Relaxed structures: amorphous Si77H23 at 2.268 g/cm³

A learned potential made each cell by melting and quenching, and DFT then relaxed it at 0 K.

A cell of the glass, at a fixed density (H28Si93), relaxed in r2SCAN+rVV10:
121
Lattice="12.4569 0 0 0 12.4569 0 0 0 12.4569" pbc="T T T"
Si 10.123 2.485 0.013
Si 0.644 6.634 0.012
Si 7.792 7.813 0.086
Si 1.644 10.716 0.085
Si 0.883 4.363 0.188
Si 8.29 10.061 0.205
Si 1.733 0.631 0.251
H 5.826 3.539 0.335
Si 8.873 4.363 0.51
Si 3.86 9.739 0.579
H 4.833 0.164 0.727
H 6.644 1.38 0.784
Si 4.244 6.23 0.988
Si 9.445 6.57 1.116
Si 5.702 8.032 1.132
Si 12.013 10.21 1.129
H 4.645 4.888 1.461
Si 11.584 7.89 1.457
Si 4.819 11.496 1.718
Si 2.165 6.903 1.821
Si 7.581 0.827 1.899
Si 9.907 1.156 1.87
Si 7.11 11.055 1.945
H 4.714 3.072 2.034
Si 12.175 3.492 1.964
Si 1.249 1.755 2.324
H 6.541 4.073 2.521
Si 2.857 8.941 2.555
Si 10.999 11.657 2.643
Si 8.005 4.229 2.664
H 1.703 5.856 2.783
Si 8.387 6.474 3.296
Si 6.547 8.001 3.298
Si 4.84 3.287 3.51
Si 4.291 0.368 3.572
Si 0.497 12.425 3.602
Si 6.352 1.525 3.73
Si 9.387 2.545 3.652
Si 12.456 4.928 3.745
Si 11.673 7.125 3.691
Si 7.794 9.921 3.815
H 5.108 4.705 3.877
Si 2.84 2.218 3.985
Si 1.639 10.392 3.957
Si 4.414 8.32 4.216
Si 10.095 10.199 4.283
H 1.224 4.773 4.581
H 3.261 5.338 4.585
Si 12.221 9.162 4.695
H 1.689 7.176 4.79
Si 10.772 3.881 4.917
Si 9.713 7.417 4.931
H 6.878 3.849 5.059
Si 3.059 6.69 5.141
Si 8.254 0.95 5.202
Si 3.441 10.068 5.448
Si 7.066 11.281 5.512
Si 4.864 11.841 5.526
Si 12.133 0.392 5.706
H 7.236 7.909 5.664
Si 10.028 11.869 5.937
H 5.135 2.297 6.117
Si 1.894 2.877 6.127
Si 9.443 5.383 6.051
H 0.18 5.886 6.126
Si 12.028 2.628 6.329
H 2.442 4.236 6.386
Si 7.505 4.191 6.369
Si 4.905 1.133 7.037
Si 12.077 8.871 7.019
Si 8.425 2.176 7.143
Si 7.056 8.103 7.127
H 4.511 4.058 7.33
Si 12.317 6.612 7.392
Si 3.18 6.916 7.417
Si 3.075 9.203 7.507
Si 6.722 10.359 7.62
Si 0.949 12.32 7.564
Si 2.709 1.401 7.703
Si 5.776 4.654 7.852
Si 5.351 6.888 8.04
Si 10.296 5.858 8.129
Si 10.584 2.356 8.163
Si 1.16 10.137 8.207
Si 9.929 11.551 8.328
Si 6.755 1.309 8.509
Si 8.821 7.594 8.521
Si 10.33 9.298 8.458
Si 4.602 10.456 8.638
H 4.038 11.842 8.669
Si 1.539 6.147 8.844
Si 11.696 0.469 9.056
Si 7.774 11.75 9.143
H 1.561 4.696 9.152
Si 6.515 3.355 9.629
Si 10.302 4.14 9.644
Si 2.535 2.11 9.863
H 2.742 3.568 10.017
Si 5.574 7.529 10.214
H 3.762 4.999 10.498
Si 7.781 6.885 10.452
Si 1.066 9.672 10.486
H 5.305 3.324 10.622
Si 11.249 9.11 10.571
Si 8.21 4.587 10.704
Si 1.895 7.474 10.714
Si 0.506 1.4 10.801
Si 4.977 9.719 10.807
H 4.232 12.23 11.003
Si 6.891 11.018 11.141
Si 11.856 3.369 11.215
Si 3.906 6.322 11.176
H 7.008 1.95 11.322
H 9.267 1.815 11.388
Si 3.763 1.078 11.543
Si 10.874 7.007 11.614
H 10.421 12.117 11.577
H 6.472 12.299 11.765
Si 5.745 2.283 12.02
Si 10.405 10.689 12.009
H 2.312 4.012 12.343

A cell of the glass, at a fixed density (H28Si94), relaxed in r2SCAN+rVV10:
122
Lattice="12.5009 0 0 0 12.5009 0 0 0 12.5009" pbc="T T T"
H 1.577 5.488 0.275
H 3.746 6.496 0.38
Si 4.817 10.428 0.438
Si 2.142 0.1 0.516
Si 8.063 1.208 0.462
Si 8.978 5.36 0.616
Si 10.038 2.356 0.707
Si 2.311 6.695 0.747
Si 0.066 9.833 0.851
H 1.623 11.25 0.942
Si 7.196 6.798 1.014
Si 4.322 0.067 1.064
Si 8.738 10.059 1.21
H 5.97 6.024 1.325
Si 10.653 8.661 1.324
Si 11.361 0.634 1.419
H 3.978 2.759 1.622
H 0.161 4.669 1.602
Si 5.327 3.327 1.919
H 1.065 2.788 1.979
Si 0.988 1.317 2.108
H 5.056 4.755 2.212
Si 8.06 12.063 2.277
Si 7.358 8.648 2.421
H 2.682 3.792 2.52
Si 9.804 3.8 2.528
Si 5.156 9.486 2.53
Si 11.789 5.002 2.765
Si 11.289 7.234 3.01
Si 2.372 6.789 3.125
Si 0.682 10.099 3.129
Si 10.128 0.037 3.241
H 6.976 5.33 3.184
Si 4.353 0.4 3.312
H 5.422 6.404 3.311
Si 4.503 7.533 3.603
Si 2.959 10.724 3.567
Si 6.083 11.382 3.574
Si 2.604 4.54 3.794
Si 8.303 5.067 3.79
Si 5.731 2.243 3.977
Si 0.643 8.016 4.139
Si 2.013 0.644 4.152
Si 9.793 2.068 4.197
Si 9.557 6.866 4.434
Si 11.386 11.013 4.415
Si 0.492 4.326 4.711
Si 8.161 8.618 4.756
Si 4.317 3.671 5.148
Si 7.732 2.069 5.309
Si 11.424 2.846 5.631
Si 0.604 12.002 5.663
Si 3.596 10.061 5.761
Si 9.614 10.242 5.808
Si 2.962 1.964 5.867
Si 8.103 4.246 5.922
Si 4.512 7.94 5.872
Si 5.61 11.297 5.903
Si 0.016 7.671 6.412
Si 10.424 6.615 6.549
Si 1.108 5.665 6.582
Si 6.777 7.884 6.606
Si 12.258 1.195 6.947
Si 10.193 4.31 6.93
Si 7.733 11.233 6.908
Si 4.432 0.507 6.978
Si 3.281 6.342 7.002
Si 4.799 4.648 7.2
Si 6.923 5.611 7.34
Si 1.961 10.79 7.29
Si 7.816 1.013 7.39
H 9.487 7.335 7.473
Si 1.653 2.155 7.79
Si 10.735 10.296 7.936
Si 0.354 9.306 8.041
Si 7.458 9.407 8.335
Si 2.7 0.141 8.534
Si 5.845 1.52 8.451
Si 1.063 4.336 8.501
Si 11.119 0.035 8.556
H 5.319 6.89 9.002
Si 9.311 1.334 9.143
Si 9.831 3.622 9.136
Si 3.857 7.205 9.058
Si 3.567 9.497 9.078
Si 4.721 3.408 9.193
H 10.664 6.268 9.217
H 2.202 4.826 9.335
Si 5.599 10.396 9.294
Si 7.982 5.073 9.416
H 1.143 6.736 9.559
Si 9.458 9.285 9.6
H 8.587 6.302 9.98
Si 0.511 8.016 10.003
Si 11.927 4.047 10.112
Si 10.778 7.425 10.144
Si 5.955 0.006 10.206
H 3.348 6.557 10.299
H 6.832 7.18 10.293
Si 12.489 0.088 10.442
Si 6.221 4.339 10.736
Si 2.193 12 10.744
Si 3.111 2.751 10.83
Si 8.191 0.155 10.889
Si 0.708 2.288 10.965
H 11.982 5.142 11.131
Si 3.176 9.975 11.309
H 5.542 5.485 11.418
H 7.17 9.183 11.393
Si 9.303 10.698 11.498
Si 6.519 7.864 11.558
H 5.04 8.042 11.584
Si 4.788 1.339 11.747
H 3.186 3.95 11.736
H 10.44 3.015 11.93
H 8.638 4.504 11.94
Si 1.5 8.562 12.061
Si 11.418 11.542 12.22
Si 10.129 7.059 12.284
H 6.168 10.536 12.324
H 0.576 2.455 12.443
Si 6.441 2.786 12.473

A cell of the glass, at a fixed density (H28Si93), relaxed in r2SCAN+rVV10:
121
Lattice="12.4569 0 0 0 12.4569 0 0 0 12.4569" pbc="T T T"
H 4.45 9.123 0.133
Si 1.416 0.844 0.153
Si 4.378 5.341 0.242
Si 7.808 9.146 0.207
Si 11.271 6.948 0.448
Si 11.417 10.538 0.55
H 4.148 11.794 0.789
Si 10.096 1.858 0.878
Si 9.652 11.973 0.93
Si 10.473 4.774 0.953
Si 3.319 3.5 1.144
H 0.871 5.03 1.08
Si 5.745 8.77 1.213
Si 2.799 11.898 1.439
Si 12.356 1.982 1.565
Si 7.893 5.849 1.628
Si 5.655 6.556 1.777
Si 8.929 7.962 1.929
Si 1.235 3.892 1.989
Si 2.126 9.666 1.977
Si 6.485 1.361 2.155
H 3.005 6.529 2.547
Si 12.346 9.806 2.538
Si 8.586 2.286 2.597
Si 11.219 7.769 2.556
Si 4.516 2.353 2.751
Si 8.788 11.367 3.088
Si 11.247 5.515 3.153
Si 5.413 9.832 3.234
H 1.754 1.606 3.324
Si 2.961 0.714 3.38
Si 8.209 4.384 3.412
Si 6.523 11.867 3.361
Si 4.131 6.282 3.502
H 1.519 6.364 3.588
Si 11.925 1.076 3.701
Si 0.891 5.079 3.936
Si 8.755 9.171 3.881
Si 9.64 0.845 4.026
Si 3.254 9.588 4.02
Si 4.43 4.123 4.227
Si 0.052 11.358 4.312
Si 9.854 5.039 4.898
Si 6.716 8.788 4.908
Si 2.34 11.528 4.911
Si 6.554 4.34 4.976
H 0.056 6.646 5.213
Si 3.316 7.617 5.272
H 1.99 6.972 5.383
Si 5.951 0.04 5.53
H 4.468 0.108 5.533
H 2.951 1.804 5.489
Si 12.44 2.321 5.631
Si 10.18 8.691 5.611
H 0.89 8.917 5.694
Si 6.888 6.571 5.877
Si 3.275 3.197 5.957
Si 12.297 7.9 5.975
Si 8.989 1.561 6.07
Si 6.816 2.18 6.076
Si 1.248 4.23 6.082
Si 11.097 10.785 6.123
Si 10.475 3.297 6.282
Si 9.145 6.729 6.369
H 2.584 11.756 6.364
Si 6.456 10.42 6.6
H 8.371 4.216 7.249
Si 9.761 12.263 7.289
Si 0.307 0.975 7.475
H 6.594 2.355 7.535
Si 3.808 7.745 7.561
H 10.724 3.863 7.65
H 4.729 1.326 7.799
Si 5.722 6.422 7.835
Si 0.13 11.093 7.838
H 1.429 10.364 7.877
Si 4.087 2.652 8.04
Si 8.312 10.615 7.962
Si 12.142 7.168 8.207
Si 0.958 5.18 8.311
Si 5.056 9.587 8.264
Si 9.881 6.778 8.562
Si 7.959 3.937 8.657
Si 1.997 1.786 8.822
Si 10.879 1.11 8.905
Si 5.613 4.358 8.888
Si 2.83 6.308 9.134
Si 8.667 8.658 9.105
H 3.744 5.097 9.239
Si 6.459 8.031 9.321
H 7.765 0.76 9.412
H 4.109 12.405 9.494
Si 8.896 2.086 9.582
H 2.274 0.611 9.704
H 2.702 10.253 9.659
H 5.396 1.675 9.761
Si 4.994 11.271 9.823
Si 11.443 11.579 9.818
Si 7.314 11.673 9.758
Si 0.995 3.458 10.066
Si 9.48 5.08 10.138
H 10.219 10.779 10.085
Si 0.085 8.353 10.156
H 9.383 9.014 10.533
H 5.847 7.725 10.658
Si 1.788 9.852 10.763
Si 5.036 2.115 11.138
Si 5.812 4.348 11.194
Si 11.602 4.457 11.237
H 4.673 10.8 11.196
Si 0.48 6.429 11.458
Si 2.779 6.558 11.536
Si 2.721 2.532 11.609
H 7.732 8.163 11.557
Si 10.701 8.771 11.618
Si 0.446 11.539 11.561
Si 8.463 2.425 11.832
Si 8.027 4.746 11.989
Si 7.877 11.418 11.989
Si 6.635 0.939 12.379
Si 2.867 8.691 12.439

A cell of the glass, at a fixed density (H28Si94), relaxed in r2SCAN+rVV10:
122
Lattice="12.5009 0 0 0 12.5009 0 0 0 12.5009" pbc="T T T"
H 10.312 0.886 0.028
Si 1.438 5.345 0.037
Si 5.381 1.308 0.165
Si 0.225 3.395 0.271
Si 3.686 4.745 0.364
Si 6.885 3.562 0.5
Si 8.201 8.637 0.534
H 9.502 9.353 0.45
Si 9.62 12.193 0.59
Si 1.034 7.557 0.655
H 11.587 9.868 0.677
Si 4.14 10.012 0.731
Si 4.491 7.635 0.931
Si 6.515 10.267 0.858
Si 9.187 3.286 1.02
H 10.499 6.393 1.026
H 12.184 7.866 1.183
H 8.47 0.1 1.432
Si 0.564 12.381 1.543
Si 11.254 10.952 1.646
Si 0.09 2.074 2.144
Si 5.373 4.53 2.076
H 12.122 5.255 2.056
Si 8.437 5.04 2.299
Si 2.578 7.664 2.319
Si 8.193 7.313 2.426
Si 5.308 0.931 2.604
Si 5.952 6.772 2.566
H 2.666 3.675 2.685
Si 10.425 2.54 2.82
Si 3.141 9.868 2.831
Si 6.301 11.282 2.947
Si 1.915 11.738 3.282
Si 1.883 2.713 3.519
Si 11.927 5.588 3.482
H 11.792 8.704 3.592
H 12.392 6.975 3.716
Si 5.84 2.947 3.764
H 10.492 5.459 3.834
Si 11.221 10.063 3.792
Si 3.349 0.9 4.013
Si 9.62 0.856 4.073
H 3.082 5.174 4.234
Si 3.006 6.648 4.298
Si 4.96 9.879 4.279
Si 7.751 4.193 4.366
Si 8.017 11.749 4.351
Si 5.106 7.593 4.543
H 10.177 7.275 4.745
Si 8.757 7.681 4.659
Si 0.508 4.046 4.835
H 1.157 8.801 4.862
Si 0.291 11.432 4.86
Si 9.234 9.922 5.018
Si 9.276 2.769 5.318
H 4.986 4.933 5.39
Si 11.415 0.699 5.522
Si 4.769 3.492 5.784
Si 1.761 7.81 5.822
H 1.433 4.89 5.854
Si 7.681 5.973 5.917
H 11.344 6.657 6.035
Si 4.49 0.427 6.124
Si 6.866 0.129 6.167
Si 11.545 2.984 6.246
Si 4.543 10.6 6.443
Si 2.635 3.948 6.671
Si 5.677 6.911 6.667
Si 1.071 10.787 6.89
Si 12.352 7.23 6.974
Si 8.334 1.6 7.199
Si 9.86 10.422 7.182
Si 2.807 9.311 7.271
Si 10.204 0.168 7.439
Si 1.016 2.414 7.508
Si 6.607 10.759 7.538
Si 3.883 5.785 7.733
Si 11.85 9.409 7.67
Si 8.847 5.505 7.897
Si 1.552 0.202 8.114
Si 5.259 3.921 8.083
Si 10.813 4.21 8.135
Si 6.695 8.476 8.105
H 8.856 9.961 8.143
Si 3.844 0.377 8.425
Si 12.219 5.905 8.874
H 9.854 8.375 9.02
Si 8.639 7.522 9.071
Si 7.201 4.457 9.164
Si 7.993 2.333 9.397
Si 4.112 2.484 9.464
Si 1.857 3.152 9.513
Si 10.924 0.542 9.634
H 11.265 6.767 9.617
Si 2.443 9.079 9.675
Si 3.299 6.822 9.751
Si 0.12 9.642 9.809
Si 3.962 10.971 9.836
Si 7.117 11.279 9.803
Si 10.252 2.758 9.865
Si 5.729 9.471 9.985
H 8.549 10.899 9.986
Si 0.422 11.957 10.032
Si 1.553 5.366 10.199
H 9.869 12.315 10.375
Si 6.976 0.855 10.92
H 11.868 9.038 10.951
H 5.595 8.641 11.217
Si 6.826 5.295 11.331
Si 8.385 7.014 11.345
Si 1.594 2.038 11.518
Si 4.74 6.319 11.538
H 11.566 7.039 11.54
H 8.207 0.742 11.76
Si 3.818 2.727 11.766
Si 10.652 3.9 11.841
Si 10.45 6.21 12.049
Si 2.046 9.414 12.046
H 9.177 11.3 11.996
Si 3.912 11.963 11.963
Si 1.584 12.23 11.994
H 6.841 11.389 12.434

A cell of the glass, at a fixed density (H28Si94), relaxed in r2SCAN+rVV10:
122
Lattice="12.5009 0 0 0 12.5009 0 0 0 12.5009" pbc="T T T"
Si 4.319 0.105 0.193
Si 5.574 6.886 0.282
H 3.799 1.49 0.354
Si 6.964 10.305 0.406
Si 1.346 7.628 0.512
Si 11.784 8.737 0.479
H 2.957 3.033 0.617
H 12.049 5.218 0.647
Si 0.705 12.419 0.619
Si 10.903 4.302 0.913
Si 2.516 4.395 1.001
Si 6.452 12.485 1.049
Si 3.068 9.176 1.123
Si 2.689 11.437 1.327
H 0.638 1.165 1.441
Si 9.083 5.667 1.43
Si 5.4 8.924 1.354
H 1.224 6.523 1.508
Si 11.949 10.735 1.598
Si 4.407 5.541 1.789
Si 10.211 7.678 1.774
Si 8.628 9.396 1.779
Si 5.931 3.885 2.017
Si 9.951 0.877 2.052
H 1.504 4.304 2.083
H 11.204 3.582 2.18
H 2.943 1.942 2.308
H 11.347 1.241 2.402
Si 9.886 11.136 2.584
H 5.224 2.78 2.726
H 0.171 2.917 3.135
Si 7.86 4.48 3.111
Si 6.852 9.034 3.219
Si 6.736 0.807 3.286
Si 8.598 2.274 3.311
Si 3.115 8.424 3.397
H 11.541 5.676 3.568
Si 2.323 11.78 3.621
Si 2.774 1.526 3.723
Si 11.481 7.162 3.651
Si 0.371 10.503 3.747
Si 4.346 6.574 3.911
Si 0.949 8.285 4.167
Si 7.351 11.248 4.197
Si 0.866 2.66 4.423
H 8.667 8.092 4.41
H 11.52 0.196 4.466
Si 4.898 1.64 4.629
Si 3.727 10.282 4.614
Si 10.716 10.517 4.668
Si 6.447 7.378 4.862
Si 10.02 8.292 5.027
Si 10.003 2.587 5.151
Si 7.61 5.313 5.374
H 0.059 5.661 5.389
Si 12.125 1.06 5.521
Si 3.207 5.37 5.547
H 10.709 5.692 5.59
Si 5.634 10.924 5.623
Si 0.987 4.572 5.747
Si 9.04 11.576 5.841
Si 4.343 3.466 6.081
Si 9.754 4.706 6.124
Si 1.33 8.244 6.462
Si 1.292 12.024 6.489
Si 5.215 0.439 6.574
Si 6.394 9.026 6.604
Si 2.643 10.144 6.655
Si 9.104 1.223 6.769
Si 6.403 3.911 7.004
Si 3.043 6.898 7.271
Si 9.8 8.336 7.308
Si 8.342 10.095 7.454
Si 3.128 0.465 7.559
Si 11.267 1.567 7.624
Si 6.967 1.657 7.636
Si 0.472 3.294 7.668
Si 2.807 2.703 7.775
Si 12.017 8.808 7.755
Si 4.93 8.007 7.993
Si 0.193 10.963 8.262
Si 6.426 6.374 8.404
Si 9.986 4.939 8.451
H 1.02 5.532 8.734
Si 8.675 6.844 8.679
Si 3.593 11.028 8.783
H 0.289 3.827 9.035
Si 2.377 5.895 9.227
Si 5.875 4.409 9.299
Si 11.667 0.161 9.414
H 8.892 2.058 9.408
Si 8.104 11.3 9.429
Si 3.594 3.963 9.578
Si 6.746 0.656 9.769
Si 4.933 9.365 9.847
Si 12.2 8.014 9.861
H 3.856 1.363 10.045
Si 9.361 3.348 9.979
Si 11.374 5.862 10.089
Si 1.682 10.872 10.095
Si 4.552 0.08 10.348
H 1.808 1.625 10.739
H 12.412 4.958 10.653
Si 1.778 7.501 10.747
Si 8.626 8.013 10.745
Si 7.054 9.727 10.69
Si 10.078 11.568 10.669
Si 0.959 0.406 10.878
H 3.292 3.357 10.897
Si 7.526 4.398 10.911
Si 10.634 9.269 11.048
H 12.284 2.667 11.196
H 10.336 5.896 11.181
Si 3.055 9.365 11.163
H 4.799 6.978 11.495
Si 10.867 2.785 11.638
H 5.035 2.894 11.811
Si 7.529 1.204 11.925
Si 7.762 6.335 12.133
Si 9.784 0.82 12.256
H 1.908 4.988 12.287
Si 6.378 3.116 12.405

A cell of the glass, at a fixed density (H28Si94), relaxed in r2SCAN+rVV10:
122
Lattice="12.5009 0 0 0 12.5009 0 0 0 12.5009" pbc="T T T"
Si 1.283 9.665 0.052
Si 3.741 0.11 0.174
Si 5.747 7.809 0.318
Si 9.849 4.064 0.388
Si 11.739 5.397 0.456
Si 7.589 9.188 0.622
Si 11.387 0.554 0.908
Si 2.563 1.972 0.946
Si 11.53 9.217 0.886
Si 9.439 1.871 1.044
Si 5.768 3.19 1.069
Si 8.298 11.285 1.256
Si 8.643 5.64 1.674
Si 2.902 9.376 1.746
Si 2.916 5.756 1.773
Si 9.104 8.083 1.941
Si 10.567 11.085 2.007
Si 4.244 11.254 1.995
Si 0.723 1.21 2.146
Si 3.714 3.574 2.073
Si 4.317 7.61 2.127
Si 0.654 5.915 2.296
Si 5.901 1.41 2.54
Si 6.447 11.657 2.554
Si 6.896 4.437 2.661
Si 12.314 8.025 2.793
Si 8.989 1.615 3.295
H 0.361 4.95 3.393
Si 1.116 11.793 3.403
Si 1.446 9.509 3.494
Si 9.796 5.159 3.706
Si 4.042 2.031 3.811
Si 3.263 12.373 3.793
Si 5.741 7.891 3.992
Si 7.932 8.695 3.967
Si 0.204 2.344 4.098
Si 5.775 5.617 4.242
Si 7.38 2.884 4.299
Si 10.546 3.047 4.262
H 4.412 5.037 4.333
Si 11.146 6.877 4.401
Si 10.766 11.382 4.426
H 2.985 6.664 4.598
Si 7.155 10.861 4.576
H 8.676 5.418 4.673
Si 8.807 12.411 4.798
H 2.31 4.637 4.904
Si 12.473 0.26 5.126
H 8.087 3.543 5.446
H 12.185 6.399 5.359
Si 5.659 1.822 5.474
H 6.464 5.283 5.52
Si 9.436 7.876 5.529
Si 1.56 3.538 5.56
Si 2.297 9.423 5.619
Si 3.131 7.295 5.938
Si 3.527 11.413 5.881
Si 10.791 9.683 5.97
Si 5.743 11.874 6.143
H 2.533 2.579 6.157
Si 5.285 8.01 6.263
H 4.117 4.451 6.482
Si 10.14 2.808 6.556
H 9.05 7.109 6.746
Si 8.669 1.104 6.773
Si 0.375 9.217 6.849
H 2.36 6.492 6.915
H 6.341 7.186 6.903
H 7.321 1.733 7.004
Si 5.114 3.497 7.042
H 11.643 5.131 6.982
H 5.281 9.33 6.958
H 9.635 4.043 7.203
H 7.968 4.959 7.16
Si 0.521 0.337 7.346
Si 0.254 4.224 7.376
H 0.381 7.862 7.477
Si 2.831 0.192 7.694
Si 9.603 9.977 7.916
Si 11.84 2.187 7.991
H 8.469 9.003 7.988
Si 6.88 4.628 8.108
H 3.533 8.047 8.309
Si 6.428 11.811 8.373
Si 8.701 12.015 8.395
Si 4.112 1.994 8.462
Si 0.379 10.83 8.485
H 6.437 5.924 8.68
H 2.095 6.276 8.97
H 11.77 6.62 9.081
Si 1.415 4.967 9.159
Si 2.516 11.024 9.316
Si 6.039 1.307 9.52
H 4.551 5.908 9.527
H 9.029 6.572 9.508
Si 3.22 8.824 9.534
Si 11.208 9.756 9.581
H 10.229 4.723 9.731
Si 7.483 3.177 9.835
Si 2.887 3.297 9.827
Si 10.974 1.691 10.072
Si 12.036 7.665 10.111
Si 6.388 10.594 10.368
Si 9.414 0.051 10.49
Si 9.716 3.606 10.584
Si 4.242 4.988 10.659
Si 8.777 7.227 10.828
Si 1.662 7.953 10.994
Si 8.362 9.49 10.983
Si 4.838 9.071 11.105
Si 0.141 0.77 11.405
Si 0.744 4.741 11.372
Si 5.818 0.154 11.505
Si 6.247 4.202 11.53
Si 10.325 10.655 11.481
Si 1.901 11.669 11.455
Si 1.524 2.611 11.553
Si 2.612 6.007 11.968
Si 10.809 7.348 12.048
H 3.991 9.963 11.977
Si 7.257 6.158 12.227
Si 7.991 0.547 12.261
